Relaxed point defects in Cu2ZnSiSe2S2 (C2)

Each is one defect in a periodic cell, named by the atoms that it adds and removes. Nearby atoms may have rearranged, and its site needn't be the most stable one. Unless it was free, the lattice is the bulk crystal's, which may come from another functional.

Pd in place of one Cu atom (Cu11PdS12Se12Si6Zn6, charge -1), relaxed in r2SCAN:
48
Lattice="3.6393 -8.0449 4.8307 3.6393 8.0449 4.8307 -4.7273 0 9.6497" pbc="T T T"
S 0.401 1.357 1.866
Cu 1.251 -2.582 3.345
Cu 1.312 2.671 3.471
Se -0.557 -1.23 4.159
Zn 3.589 -5.374 4.822
Se 1.739 -3.864 5.463
Se 1.792 1.413 5.481
Cu -0.034 -0.014 6.177
S -1.857 1.268 6.647
S 4.189 -1.434 6.727
S 4.156 3.948 6.681
Si 2.414 -7.928 7.238
Si 2.452 -2.605 7.243
Si 2.455 2.742 7.234
S 0.757 -1.393 7.804
S 0.733 3.91 7.8
Cu -1.036 -2.705 8.248
Cu 4.934 -0.02 8.323
Cu -1.011 2.543 8.34
Se -2.854 -1.26 8.906
Se 3.116 -3.938 8.993
Se 3.129 1.426 8.988
Zn 1.236 -5.408 9.629
Zn 1.238 5.33 9.643
Zn 1.25 -0.034 9.692
Se -0.597 -3.913 10.316
Se 5.404 -1.255 10.333
Se -0.619 1.367 10.385
Cu 3.632 -2.735 11.025
Cu 3.624 2.692 10.991
Pd -2.647 -0.274 11.216
S 1.832 -1.448 11.509
S 1.797 3.962 11.478
Si 0.077 -7.989 12.033
Si 0.088 2.757 12.043
Si 0.138 -2.652 12.106
S 4.308 1.274 12.616
S -1.612 3.954 12.636
S -1.505 -1.51 12.782
Cu 2.514 -0.023 13.109
Se 0.825 -4.019 13.823
Se 0.783 1.465 13.821
Zn -1.03 -0.048 14.511
Zn -1.052 5.382 14.501
Se 2.998 -1.253 15.11
Cu 1.232 -2.755 15.828
Cu 1.252 2.674 15.851
S 2.01 1.263 17.448

Pd in place of one Cu atom (Cu11PdS12Se12Si6Zn6, atomic moments summing to 0.8 μB), relaxed in r2SCAN:
48
Lattice="3.6393 -8.0449 4.8307 3.6393 8.0449 4.8307 -4.7273 0 9.6497" pbc="T T T"
S 0.357 1.419 1.793
Cu 1.307 -2.555 3.389
Cu 1.325 2.6 3.443
Se -0.528 -1.2 4.127
Se 1.734 -3.862 5.441
Se 1.81 1.407 5.483
Cu -0.024 -0.018 6.183
S 4.193 -1.437 6.704
S -1.839 1.257 6.665
S 4.175 3.971 6.682
Si 2.465 -2.612 7.231
Si 2.479 2.749 7.231
S 0.762 -1.408 7.792
S 0.754 3.914 7.792
Cu -1.067 -2.667 8.285
Cu 4.934 -0.021 8.304
Cu -0.996 2.56 8.331
Se 3.14 -3.967 8.965
Se -2.865 -1.236 8.988
Se 3.142 1.429 8.988
Zn 1.271 -5.442 9.623
Zn 1.277 5.318 9.632
Zn 1.281 -0.055 9.663
Se -0.558 -3.942 10.294
Se 5.416 -1.27 10.301
Se -0.594 1.372 10.375
Cu 3.649 -2.758 10.985
Cu 3.611 2.703 10.986
Pd -2.613 -0.084 11.402
S 1.871 -1.451 11.494
S 1.805 3.975 11.502
Si 6.031 0.105 12.026
Si 0.093 -7.991 12.056
Si 0.215 -2.696 12.056
Si 0.11 2.755 12.052
S 4.318 1.275 12.595
S -1.611 3.931 12.617
S -1.442 -1.538 12.733
Cu 2.553 -0.044 13.121
Se 0.84 -4.01 13.819
Se 0.806 1.454 13.814
Zn -1.158 -5.337 14.359
Zn -1.068 5.32 14.448
Zn -1.011 -0.043 14.5
Se 3.045 -1.271 15.133
Cu 1.252 -2.736 15.828
Cu 1.255 2.691 15.829
S 2.005 1.254 17.408

Pd in place of one Cu atom (Cu11PdS12Se12Si6Zn6, charge +2, atomic moments summing to 0.8 μB), relaxed in r2SCAN:
48
Lattice="3.6393 -8.0449 4.8307 3.6393 8.0449 4.8307 -4.7273 0 9.6497" pbc="T T T"
S 0.364 1.404 1.737
Cu 1.351 -2.488 3.408
Cu 1.301 2.54 3.404
Se -0.522 -1.19 4.135
Zn 3.631 5.286 4.829
Se 1.72 -3.853 5.412
Se 1.801 1.407 5.5
Cu -0.036 -0.005 6.202
S 4.207 -1.456 6.701
S -1.837 1.257 6.694
S 4.181 3.981 6.714
Si 2.474 -2.62 7.219
Si 2.48 2.752 7.243
S 0.763 -1.429 7.787
S 0.75 3.925 7.799
Cu -1.077 -2.677 8.302
Cu 4.913 -0.025 8.3
Cu -1.004 2.596 8.338
Se 3.152 -4.008 8.946
Se -2.862 -1.261 9.031
Se 3.132 1.427 9.005
Zn 1.276 -5.464 9.631
Zn 1.285 -0.077 9.648
Zn 1.279 5.316 9.636
Se -0.553 -3.957 10.293
Se 5.399 -1.283 10.292
Se -0.606 1.373 10.353
Cu 3.64 -2.779 10.964
Cu 3.598 2.727 10.981
Pd -2.564 -0.029 11.327
S 1.886 -1.44 11.485
S 1.787 3.968 11.518
Si 0.233 -2.693 12.025
Si 6.018 0.08 12.02
Si 0.082 -7.976 12.076
Si 0.1 2.737 12.091
S 4.33 1.286 12.578
S -1.629 3.915 12.63
S -1.427 -1.492 12.692
Cu 2.577 -0.04 13.122
Se 0.831 -3.98 13.814
Se 0.817 1.437 13.836
Zn -1.171 -5.302 14.31
Zn -1.012 -0.026 14.547
Se 3.061 -1.267 15.156
Cu 1.282 -2.744 15.829
Cu 1.246 2.703 15.841
S 1.987 1.247 17.414

Co in place of one Cu atom (CoCu11S12Se12Si6Zn6, charge +2, atomic moments summing to 3.6 μB), loosely relaxed in r2SCAN:
48
Lattice="3.6393 -8.0449 4.8307 3.6393 8.0449 4.8307 -4.7273 0 9.6497" pbc="T T T"
S 0.535 1.268 1.873
Cu 1.31 -2.672 3.472
Cu 1.302 2.677 3.468
Se -0.501 -1.259 4.179
Zn 3.635 -0.03 4.861
Zn 3.631 5.283 4.857
Se 1.776 -3.94 5.469
Se 1.768 1.441 5.498
Cu -0.035 -0.002 6.19
S 4.171 -1.408 6.691
S -1.835 1.288 6.68
S 4.171 3.942 6.705
Si 2.465 -2.632 7.222
Si 2.434 -8.009 7.251
Si 2.455 2.754 7.263
S 0.752 -1.425 7.771
S 0.741 3.958 7.806
Cu -1.041 -2.706 8.297
Cu 4.929 -0.02 8.312
Cu -1.069 2.687 8.285
Se 3.14 -3.933 8.99
Se -2.861 -1.274 8.971
Se 3.133 1.423 9.007
Zn 1.275 -5.408 9.642
Zn 1.299 -0.082 9.628
Zn 1.276 5.305 9.668
Se -0.592 -3.946 10.313
Se 5.416 -1.272 10.314
Se -0.571 1.456 10.303
Cu 3.612 -2.709 11.012
Co -2.372 0.003 10.965
Cu 3.612 2.681 11.007
S 1.811 -1.413 11.506
S 1.809 3.944 11.526
Si 0.115 -2.62 12.047
Si 0.086 -7.948 12.055
Si 0.109 2.755 12.106
S -1.624 -1.399 12.615
S 4.391 1.272 12.617
S -1.608 3.95 12.627
Cu 2.59 -0.02 13.123
Se 0.773 -3.916 13.826
Se 0.79 1.418 13.836
Zn -1.089 -5.394 14.46
Se 3.059 -1.257 15.159
Cu 1.247 2.661 15.85
Cu 1.246 -2.688 15.859
S 2.008 1.271 17.465

Co in place of one Cu atom (CoCu11S12Se12Si6Zn6, charge +4, atomic moments summing to 1.9 μB), loosely relaxed in r2SCAN:
48
Lattice="3.6393 -8.0449 4.8307 3.6393 8.0449 4.8307 -4.7273 0 9.6497" pbc="T T T"
S 0.537 1.268 1.886
Cu 1.303 -2.676 3.483
Cu 1.309 2.691 3.469
Se -0.492 -1.258 4.194
Zn 3.635 -0.046 4.853
Zn 3.635 5.283 4.856
Se 1.772 -3.947 5.484
Se 1.775 1.429 5.481
Cu -0.038 0.017 6.193
S 4.168 -1.405 6.689
S -1.844 1.288 6.675
S 4.176 3.948 6.703
Si 2.445 -8.02 7.249
Si 2.455 -2.624 7.23
Si 2.463 2.739 7.257
S 0.74 -1.413 7.772
S 0.75 3.957 7.796
Cu -1.036 -2.709 8.297
Cu 4.941 -0.021 8.31
Cu -1.062 2.692 8.272
Se 3.143 -3.929 8.991
Se -2.859 -1.285 8.972
Se 3.138 1.408 9.012
Zn 1.274 -5.399 9.641
Zn 1.295 -0.087 9.631
Zn 1.276 5.305 9.66
Se -0.601 -3.943 10.317
Se 5.412 -1.275 10.312
Se -0.566 1.455 10.299
Cu 3.607 -2.703 11.012
Co -2.375 0.009 10.959
Cu 3.606 2.677 11.018
S 1.807 -1.412 11.51
S 1.814 3.954 11.519
Si 0.087 -7.964 12.058
Si 0.107 -2.623 12.056
Si 0.106 2.758 12.098
S -1.632 -1.399 12.613
S 4.399 1.266 12.619
S -1.609 3.962 12.629
Cu 2.59 -0.005 13.115
Se 0.779 -3.924 13.833
Se 0.787 1.416 13.841
Zn -1.089 -5.4 14.468
Se 3.054 -1.259 15.141
Cu 1.245 -2.676 15.86
Cu 1.242 2.664 15.852
S 2.012 1.271 17.46

Co in place of one Cu atom (CoCu11S12Se12Si6Zn6, atomic moments summing to 1.9 μB), loosely relaxed in r2SCAN:
48
Lattice="3.6393 -8.0449 4.8307 3.6393 8.0449 4.8307 -4.7273 0 9.6497" pbc="T T T"
S 0.484 1.319 1.813
Cu 1.321 -2.637 3.438
Cu 1.316 2.633 3.444
Se -0.506 -1.234 4.144
Se 1.756 -3.896 5.47
Se 1.779 1.426 5.489
Cu -0.026 -0.025 6.187
S 4.171 -1.418 6.688
S -1.827 1.271 6.681
S 4.172 3.952 6.696
Si 2.432 -7.965 7.221
Si 2.455 -2.608 7.238
Si 2.464 2.751 7.24
S 0.747 -1.416 7.803
S 0.748 3.936 7.797
Cu -1.075 -2.7 8.301
Cu 4.932 -0.021 8.304
Cu -1.035 2.629 8.321
Se 3.145 -3.949 8.971
Se -2.838 -1.23 9.028
Se 3.13 1.426 8.994
Zn 1.278 5.313 9.647
Zn 1.276 -5.412 9.654
Zn 1.265 -0.047 9.671
Se -0.576 -3.941 10.32
Se 5.412 -1.265 10.314
Se -0.624 1.399 10.344
Cu 3.618 -2.734 10.999
Cu 3.614 2.678 11.001
Co -2.475 -0.017 11.119
S 1.839 -1.424 11.516
S 1.8 3.949 11.509
Si 0.104 -7.962 12.086
Si 0.146 -2.637 12.065
Si 0.094 2.752 12.07
S -1.561 -1.426 12.612
S 4.375 1.281 12.616
S -1.609 3.952 12.633
Cu 2.588 -0.025 13.138
Se 0.804 -3.946 13.828
Se 0.786 1.429 13.822
Zn -1.116 -5.358 14.437
Zn -1.077 -0.047 14.485
Zn -1.068 5.321 14.482
Se 3.067 -1.255 15.173
Cu 1.254 -2.704 15.848
Cu 1.248 2.669 15.84
S 2.014 1.268 17.449

Co in place of one Cu atom (CoCu11S12Se12Si6Zn6, charge -2), relaxed in r2SCAN:
48
Lattice="3.6393 -8.0449 4.8307 3.6393 8.0449 4.8307 -4.7273 0 9.6497" pbc="T T T"
S 0.576 1.258 1.816
Cu 1.506 2.539 3.437
Cu 1.297 -2.781 3.514
Se -0.461 -1.241 4.176
Zn 3.632 -5.415 4.864
Se 1.781 -3.932 5.567
Se 1.724 1.437 5.613
Cu -0.043 -0.096 6.262
S 4.117 -1.386 6.669
S -1.818 1.248 6.726
S 4.165 3.934 6.702
Si 2.5 -7.948 7.234
Si 2.531 -2.597 7.304
Si -3.529 0.062 7.32
Si 2.452 2.768 7.289
S 0.782 -1.429 7.887
S 0.752 3.981 7.862
Cu 4.916 -0.069 8.31
Cu -1.104 -2.609 8.414
Cu -1.04 2.648 8.353
Se 3.204 -4.009 9.002
Se 3.174 1.464 9.046
Se -2.822 -1.113 9.196
Zn 1.335 -5.471 9.646
Zn 1.295 -0.008 9.713
Zn 1.301 5.391 9.672
Se -0.524 -4.031 10.296
Se 5.414 -1.279 10.348
Se -0.596 1.407 10.371
Cu 3.595 -2.745 11.017
Cu 3.614 2.682 11.092
Co -2.348 0.15 11.236
S 1.802 -1.446 11.536
S 1.866 4.067 11.541
Si 0.176 2.832 12.033
Si 0.071 -2.661 12.065
S -1.674 -1.551 12.476
S -1.544 4.02 12.637
S 4.361 1.216 12.655
Cu 2.528 -0.042 13.167
Zn -1.5 0.625 13.402
Se 0.78 -3.963 13.846
Se 0.771 1.485 13.797
Zn -1.023 5.381 14.513
Se 3.05 -1.249 15.21
Cu 1.181 -2.678 15.879
Cu 1.259 2.65 15.868
S 2.006 1.248 17.484

Co in place of one Cu atom (CoCu11S12Se12Si6Zn6, charge -1, atomic moments summing to 1.2 μB), relaxed in r2SCAN:
48
Lattice="3.6393 -8.0449 4.8307 3.6393 8.0449 4.8307 -4.7273 0 9.6497" pbc="T T T"
S 0.496 1.327 1.833
Cu 1.32 -2.704 3.486
Cu 1.464 2.573 3.48
Se -0.461 -1.222 4.161
Zn 3.613 -5.371 4.81
Se 1.782 -3.903 5.533
Se 1.704 1.457 5.635
Cu -0.05 -0.097 6.261
S 4.121 -1.37 6.657
S -1.822 1.245 6.718
S 4.168 3.936 6.718
Si 2.463 -7.96 7.23
Si 2.539 -2.587 7.283
Si 2.451 2.774 7.317
S 0.771 -1.449 7.862
S 0.745 3.979 7.875
Cu 4.898 -0.063 8.311
Cu -1.03 2.627 8.346
Cu -1.087 -2.663 8.382
Se 3.194 -3.989 8.998
Se -2.818 -1.158 9.133
Se 3.143 1.441 9.06
Zn 1.344 -5.47 9.644
Zn 1.273 -0.052 9.69
Zn 1.292 5.397 9.669
Se -0.519 -4.035 10.296
Se 5.427 -1.275 10.339
Se -0.592 1.414 10.377
Cu 3.625 -2.752 11.022
Cu 3.639 2.697 11.056
Co -2.398 0.053 11.301
S 1.834 -1.454 11.53
S 1.855 4.036 11.513
Si 0.097 -7.965 12.135
Si 0.147 -2.704 12.051
Si 0.166 2.833 12.055
S -1.551 -1.556 12.588
S 4.375 1.239 12.632
S -1.562 4.011 12.633
Cu 2.546 -0.034 13.16
Zn -1.514 0.629 13.514
Se 0.814 -3.967 13.849
Se 0.773 1.483 13.8
Zn -1.029 5.35 14.513
Se 3.049 -1.239 15.209
Cu 1.182 -2.665 15.88
Cu 1.254 2.653 15.867
S 1.993 1.248 17.483

Co in place of one Cu atom (CoCu11S12Se12Si6Zn6, charge +1, atomic moments summing to 2.8 μB), loosely relaxed in r2SCAN:
48
Lattice="3.6393 -8.0449 4.8307 3.6393 8.0449 4.8307 -4.7273 0 9.6497" pbc="T T T"
S 0.529 1.269 1.865
Cu 1.315 -2.669 3.471
Cu 1.302 2.658 3.461
Se -0.499 -1.252 4.174
Zn 3.638 -0.03 4.863
Zn 3.622 5.29 4.864
Se 1.78 -3.935 5.475
Se 1.768 1.436 5.498
Cu -0.029 -0.015 6.193
S 4.169 -1.414 6.689
S -1.827 1.278 6.686
S 4.17 3.94 6.71
Si 2.464 -2.617 7.23
Si 2.431 -8.013 7.25
Si 2.451 2.75 7.254
S 0.743 -1.433 7.782
S 0.742 3.951 7.804
Cu -1.061 -2.714 8.304
Cu 4.926 -0.02 8.307
Cu -1.072 2.68 8.294
Se 3.143 -3.94 8.983
Se -2.866 -1.266 8.973
Se 3.132 1.429 9.004
Zn 1.279 -5.41 9.649
Zn 1.304 -0.081 9.622
Zn 1.276 5.311 9.659
Se -0.59 -3.948 10.318
Se 5.41 -1.265 10.315
Se -0.565 1.457 10.312
Cu 3.606 -2.718 11.009
Co -2.373 0.011 10.969
Cu 3.616 2.675 11.009
S 1.818 -1.403 11.506
S 1.806 3.945 11.52
Si 0.088 -7.938 12.046
Si 0.127 -2.621 12.038
Si 0.105 2.772 12.118
S -1.615 -1.402 12.609
S 4.396 1.274 12.616
S -1.618 3.958 12.632
Cu 2.597 -0.02 13.128
Se 0.772 -3.905 13.823
Se 0.786 1.417 13.831
Zn -1.087 -5.391 14.453
Se 3.061 -1.255 15.163
Cu 1.252 -2.695 15.852
Cu 1.243 2.659 15.852
S 2.012 1.265 17.464

Mo in place of one Cu atom (Cu11MoS12Se12Si6Zn6, charge +3), loosely relaxed in r2SCAN:
48
Lattice="3.6393 -8.0449 4.8307 3.6393 8.0449 4.8307 -4.7273 0 9.6497" pbc="T T T"
S 0.48 1.261 1.828
Cu 1.338 -2.567 3.439
Cu 1.32 2.61 3.408
Se -0.517 -1.236 4.173
Zn 3.556 5.213 4.913
Zn 3.657 0.037 4.96
Se 1.782 -3.894 5.414
Se 1.754 1.447 5.505
Cu -0.034 -0.011 6.19
S 4.178 -1.414 6.707
S -1.822 1.277 6.686
S 4.181 3.938 6.742
Si 2.468 -2.621 7.209
Si 2.457 2.742 7.27
S 0.74 -1.44 7.765
S 0.743 3.937 7.835
Cu 4.898 -0.023 8.341
Cu -1.065 2.681 8.285
Cu -1.056 -2.701 8.369
Se 3.157 -3.991 8.938
Se -2.93 -1.271 9.007
Se 3.132 1.446 9.037
Zn 1.291 -5.443 9.624
Zn 1.388 -0.154 9.583
Zn 1.269 5.322 9.673
Se -0.575 -3.977 10.326
Se 5.386 -1.296 10.311
Se -0.523 1.439 10.327
Cu 3.609 -2.799 10.993
Mo -2.378 0.018 10.961
Cu 3.612 2.753 10.998
S 1.854 -1.432 11.49
S 1.819 4.005 11.558
Si 0.075 -7.92 12.002
Si 0.183 -2.665 12.019
Si 5.977 -0.003 12.092
Si 0.133 2.82 12.174
S -1.554 -1.351 12.628
S 4.347 1.293 12.583
S -1.624 3.965 12.631
Cu 2.584 -0.029 13.106
Se 0.797 -3.905 13.841
Se 0.804 1.415 13.842
Zn -1.107 -5.344 14.363
Se 3.051 -1.253 15.148
Cu 1.255 -2.677 15.864
Cu 1.242 2.658 15.861
S 1.987 1.24 17.459

Mo in place of one Cu atom (Cu11MoS12Se12Si6Zn6, charge +1, atomic moments summing to 1.6 μB), loosely relaxed in r2SCAN:
48
Lattice="3.6393 -8.0449 4.8307 3.6393 8.0449 4.8307 -4.7273 0 9.6497" pbc="T T T"
S 0.316 1.425 1.771
Cu 1.33 -2.532 3.407
Cu 1.324 2.57 3.409
Se -0.526 -1.198 4.122
Zn 3.612 5.29 4.856
Se 1.721 -3.846 5.426
Se 1.792 1.414 5.489
Cu -0.023 -0.027 6.188
S 4.196 -1.437 6.71
S -1.817 1.263 6.679
S 4.175 3.966 6.713
Si 2.465 -2.614 7.224
Si 2.469 2.753 7.244
S 0.754 -1.424 7.794
S 0.753 3.93 7.805
Cu -1.054 -2.695 8.328
Cu 4.922 -0.018 8.311
Cu -1.024 2.627 8.298
Se 3.151 -3.986 8.943
Se 3.133 1.431 8.998
Se -2.868 -1.262 9.053
Zn 1.285 -5.44 9.637
Zn 1.279 5.315 9.647
Zn 1.318 -0.098 9.652
Se -0.548 -3.952 10.324
Se 5.376 -1.277 10.304
Se -0.573 1.4 10.33
Cu 3.623 -2.787 10.977
Cu 3.612 2.711 10.983
Mo -2.498 0.021 11.18
S 1.875 -1.443 11.514
S 1.812 3.981 11.527
Si 5.965 0.074 12.042
Si 0.1 -7.952 12.063
Si 0.228 -2.693 12.064
Si 0.124 2.774 12.108
S 4.3 1.289 12.606
S -1.613 3.933 12.644
S -1.46 -1.459 12.702
Cu 2.558 -0.049 13.157
Se 0.831 -3.978 13.848
Se 0.808 1.444 13.846
Zn -1.179 -5.288 14.317
Zn -1.017 -0.011 14.573
Se 3.066 -1.274 15.178
Cu 1.269 -2.723 15.859
Cu 1.252 2.698 15.851
S 1.998 1.253 17.426

Mo in place of one Cu atom (Cu11MoS12Se12Si6Zn6, charge -1, atomic moments summing to 1.7 μB), relaxed in r2SCAN:
48
Lattice="3.6393 -8.0449 4.8307 3.6393 8.0449 4.8307 -4.7273 0 9.6497" pbc="T T T"
S 0.583 1.172 1.853
Cu 1.325 2.589 3.443
Cu 1.278 -2.679 3.528
Se -0.558 -1.264 4.197
Zn 3.708 0.055 5.046
Se 1.839 -3.969 5.525
Se 1.789 1.464 5.548
Cu -0.011 -0.03 6.202
S -1.811 1.253 6.683
S 4.198 3.985 6.702
S 4.239 -1.446 6.793
Si 2.466 -7.986 7.253
Si 2.489 -2.608 7.251
Si 2.466 2.817 7.266
S 0.774 -1.422 7.801
S 0.708 3.926 7.813
Cu -0.983 -2.832 8.222
Cu -1.159 2.683 8.336
Cu 5.002 -0.017 8.358
Se -2.848 -1.318 8.857
Se 3.171 -3.976 8.971
Se 3.223 1.497 8.976
Zn 1.421 0.002 9.628
Zn 1.184 5.331 9.638
Zn 1.305 -5.421 9.669
Se -0.563 -4.006 10.266
Se -0.517 1.401 10.283
Se 5.422 -1.29 10.357
Cu 3.586 -2.76 10.999
Mo -2.131 -0.367 11.07
Cu 3.646 2.689 11.054
Si -0.33 -1.921 11.265
S 1.812 -1.413 11.422
S 1.779 3.914 11.439
Si 0.072 -7.954 11.984
Si 0.077 2.754 12.076
S 4.397 1.257 12.64
S -1.62 3.938 12.648
Cu 2.559 -0.031 13.045
S -1.574 -1.48 13.079
Se 0.764 -3.898 13.744
Se 0.803 1.443 13.821
Zn -0.875 -5.367 14.491
Zn -1.081 5.309 14.478
Se 2.968 -1.252 15.105
Cu 1.213 -2.845 15.78
Cu 1.251 2.666 15.86
S 2.044 1.277 17.47

Mo in place of one Cu atom (Cu11MoS12Se12Si6Zn6, charge -3), loosely relaxed in r2SCAN:
48
Lattice="3.6393 -8.0449 4.8307 3.6393 8.0449 4.8307 -4.7273 0 9.6497" pbc="T T T"
S 0.587 1.437 1.862
Si 0.068 -0.643 2.1
Cu 1.161 -2.476 3.123
Cu 1.248 2.672 3.588
Se -0.607 -1.275 4.296
Zn 3.659 -0.002 5.022
Se 1.774 -3.914 5.574
Se 1.743 1.421 5.582
Cu -0.039 -0.058 6.277
S 4.156 3.884 6.634
S -1.842 1.262 6.7
S 4.202 -1.422 6.834
Si 2.462 -2.633 7.293
Si 2.45 2.767 7.294
S 0.684 3.892 7.828
S 0.767 -1.425 7.884
Cu -1.03 -2.843 8.248
Cu 5.026 -0.036 8.447
Cu -1.165 2.639 8.39
Se -2.866 -1.357 8.966
Se 3.096 -3.923 9.086
Se 3.233 1.533 9.051
Zn 1.181 -5.534 9.529
Zn 1.147 5.361 9.621
Zn 1.444 0.027 9.683
Se -0.565 -3.97 10.319
Se -0.57 1.332 10.331
Se 5.539 -1.317 10.418
Cu 3.58 -2.677 11.087
Mo -2.327 -0.321 11.203
Si -0.417 -1.843 11.252
Cu 3.601 2.752 11.254
S 1.706 3.958 11.437
S 1.741 -1.368 11.493
Si 0.093 -7.978 12.067
Si 0.049 2.734 12.057
S 4.378 1.211 12.618
S -1.676 3.887 12.588
S -1.534 -1.628 13.109
Cu 2.539 0.068 13.061
Se 0.781 -3.878 13.735
Se 0.711 1.451 13.844
Zn -1.137 5.227 14.365
Zn -0.95 -5.245 14.491
Se 2.941 -1.219 15.157
Cu 1.184 -2.786 15.77
Cu 1.287 2.647 15.879
S 2.052 1.28 17.518

Mo in place of one Cu atom (Cu11MoS12Se12Si6Zn6, charge -2, atomic moments summing to 0.8 μB), loosely relaxed in r2SCAN:
48
Lattice="3.6393 -8.0449 4.8307 3.6393 8.0449 4.8307 -4.7273 0 9.6497" pbc="T T T"
S 0.583 1.379 1.832
Si 0.009 -0.689 2.147
Cu 1.186 -2.547 3.429
Cu 1.262 2.649 3.526
Se -0.645 -1.222 4.307
Zn 3.671 0.09 5.065
Se 1.786 -3.93 5.527
Se 1.737 1.46 5.568
Cu -0.025 -0.009 6.286
S -1.845 1.284 6.69
S 4.162 3.933 6.698
S 4.198 -1.393 6.834
Si 2.463 -2.614 7.262
Si 2.449 2.782 7.301
S 0.746 -1.433 7.846
S 0.685 3.905 7.824
Cu -1.05 -2.832 8.253
Cu -1.165 2.644 8.383
Cu 5.018 -0.026 8.469
Se -2.875 -1.334 8.94
Se 3.105 -3.94 9.022
Se 3.208 1.521 9.048
Zn 1.203 -5.539 9.501
Zn 1.42 0.006 9.641
Zn 1.113 5.344 9.622
Se -0.58 -3.999 10.294
Se -0.567 1.338 10.319
Se 5.538 -1.357 10.403
Cu 3.565 -2.714 11.046
Cu 3.597 2.756 11.207
Si -0.357 -1.95 11.308
Mo -2.298 -0.352 11.271
S 1.7 3.951 11.437
S 1.761 -1.37 11.467
Si 0.096 -7.959 12.044
Si 0.046 2.728 12.064
S 4.382 1.231 12.585
S -1.671 3.898 12.575
Cu 2.566 0.065 13.044
S -1.52 -1.558 13.152
Se 0.797 -3.879 13.75
Se 0.748 1.463 13.848
Zn -0.931 -5.276 14.441
Zn -1.118 5.202 14.374
Se 2.934 -1.206 15.153
Cu 1.17 -2.764 15.774
Cu 1.249 2.661 15.892
S 2.042 1.273 17.498

Mo in place of one Cu atom (Cu11MoS12Se12Si6Zn6, atomic moments summing to 0.9 μB), loosely relaxed in r2SCAN:
48
Lattice="3.6393 -8.0449 4.8307 3.6393 8.0449 4.8307 -4.7273 0 9.6497" pbc="T T T"
S 0.574 1.193 1.842
Cu 1.328 2.583 3.444
Cu 1.243 -2.714 3.554
Se -0.559 -1.263 4.196
Zn 3.611 5.304 4.863
Zn 3.681 0.01 4.98
Se 1.832 -3.974 5.524
Se 1.783 1.439 5.535
Cu -0.025 -0.03 6.204
S 4.229 -1.444 6.737
S -1.812 1.258 6.703
S 4.18 3.97 6.703
Si 2.491 -2.609 7.241
Si 2.447 -7.996 7.253
Si 2.458 2.795 7.255
S 0.779 -1.42 7.798
S 0.702 3.906 7.819
Cu -0.968 -2.839 8.224
Cu 5 -0.038 8.322
Cu -1.153 2.659 8.373
Se -2.84 -1.343 8.908
Se 3.179 -3.971 8.967
Se 3.259 1.505 8.969
Zn 1.508 -0.006 9.594
Zn 1.186 5.322 9.639
Zn 1.314 -5.4 9.682
Se -0.587 -3.989 10.288
Se -0.444 1.406 10.308
Se 5.394 -1.284 10.353
Cu 3.568 -2.769 11.016
Mo -2.125 -0.247 11.037
Cu 3.646 2.68 11.064
Si -0.313 -1.878 11.169
S 1.805 -1.394 11.426
S 1.79 3.916 11.449
Si 0.078 -7.945 12.012
Si 0.089 2.786 12.12
S 4.394 1.26 12.658
S -1.624 3.947 12.668
S -1.62 -1.53 12.937
Cu 2.56 -0.03 13.077
Se 0.789 -3.891 13.759
Se 0.794 1.436 13.839
Zn -0.883 -5.323 14.47
Se 2.982 -1.26 15.146
Cu 1.228 -2.848 15.794
Cu 1.238 2.654 15.881
S 2.049 1.274 17.489

Mo in place of one Cu atom (Cu11MoS12Se12Si6Zn6, charge +2, atomic moments summing to 0.9 μB), loosely relaxed in r2SCAN:
48
Lattice="3.6393 -8.0449 4.8307 3.6393 8.0449 4.8307 -4.7273 0 9.6497" pbc="T T T"
S 0.467 1.298 1.854
Cu 1.31 -2.606 3.447
Cu 1.324 2.621 3.438
Se -0.524 -1.238 4.169
Zn 3.649 0.009 4.93
Zn 3.58 5.256 4.883
Se 1.775 -3.908 5.439
Se 1.763 1.441 5.512
Cu -0.035 -0.014 6.191
S 4.183 -1.418 6.702
S -1.83 1.274 6.68
S 4.173 3.942 6.718
Si 2.474 -2.623 7.219
Si 2.453 2.753 7.268
S 0.753 -1.436 7.769
S 0.743 3.949 7.82
Cu -1.028 -2.715 8.337
Cu 4.915 -0.021 8.325
Cu -1.073 2.687 8.265
Se 3.155 -3.972 8.958
Se -2.875 -1.294 8.983
Se 3.138 1.438 9.018
Zn 1.288 -5.426 9.633
Zn 1.362 -0.122 9.595
Zn 1.272 5.309 9.672
Se -0.574 -3.964 10.326
Se 5.387 -1.279 10.317
Se -0.531 1.468 10.288
Cu 3.604 -2.767 10.997
Mo -2.376 0.03 10.984
Cu 3.618 2.711 10.999
S 1.836 -1.421 11.495
S 1.824 3.973 11.546
Si 0.08 -7.937 12.022
Si 0.169 -2.653 12.031
Si 5.986 0.02 12.088
Si 0.13 2.796 12.143
S 4.34 1.284 12.607
S -1.616 3.953 12.633
S -1.583 -1.396 12.654
Cu 2.569 -0.029 13.12
Se 0.795 -3.908 13.835
Se 0.789 1.425 13.843
Zn -1.101 -5.348 14.386
Se 3.052 -1.259 15.15
Cu 1.259 -2.694 15.864
Cu 1.245 2.663 15.862
S 2.005 1.251 17.461
